Relaxed surfaces of Hf4Fe4Si4Ge3 (I4/mmm)

Miller indices refer to the conventional cell with roughly a = 13.1 Å, c = 5.0 Å. A slab's termination, or an adsorbate's site, needn't be the most stable one. Unless it was free, the lattice is the bulk crystal's, which may come from another functional.

A (100) slab (16 Fe, 12 Ge, 16 Hf and 16 Si atoms), relaxed in r2SCAN with the first 26 atoms held:
60
Lattice="5.0301 0 0 0 13.1662 0 0 0 26.9323" pbc="T T F"
Si 0 0 11.341
Si 0 3.852 11.352
Si 0 9.314 11.352
Hf 0 6.583 11.508
Fe 1.258 1.981 12.102
Fe 3.773 1.981 12.102
Fe 1.258 11.185 12.102
Fe 3.773 11.185 12.102
Hf 2.515 4.763 12.263
Hf 2.515 8.403 12.263
Ge 2.515 0 12.849
Ge 0 1.234 14.083
Si 2.515 2.742 14.083
Hf 0 4.008 14.083
Ge 1.259 6.583 14.083
Ge 3.771 6.583 14.083
Hf 0 9.158 14.083
Si 2.515 10.424 14.083
Ge 0 11.932 14.083
Ge 2.515 0 15.317
Hf 2.515 4.763 15.903
Hf 2.515 8.403 15.903
Fe 1.258 1.981 16.064
Fe 3.773 1.981 16.064
Fe 1.258 11.185 16.064
Fe 3.773 11.185 16.064
Ge 2.515 5.282 7.266
Ge 2.515 7.885 7.266
Si 0 3.762 7.533
Si 0 9.405 7.533
Ge 1.275 0 7.558
Ge 3.755 0 7.558
Hf 2.515 2.574 7.616
Hf 2.515 10.593 7.616
Ge 0 6.583 8.661
Hf 0 1.79 9.333
Hf 0 11.376 9.333
Fe 1.273 4.638 9.442
Fe 3.757 4.638 9.442
Fe 1.273 8.528 9.442
Fe 3.757 8.528 9.442
Hf 2.515 0 10.151
Si 2.515 6.583 10.214
Si 2.515 2.744 10.254
Si 2.515 10.422 10.254
Hf 0 6.583 16.637
Si 0 3.89 16.739
Si 0 9.276 16.739
Si 0 0 16.883
Hf 2.515 0 17.957
Si 2.515 2.719 18.114
Si 2.515 6.583 18.063
Si 2.515 10.447 18.114
Fe 1.225 4.665 18.591
Fe 3.805 4.665 18.591
Fe 1.225 8.501 18.591
Fe 3.805 8.501 18.591
Hf 0 1.97 18.694
Hf 0 11.197 18.694
Ge 0 6.583 19.554
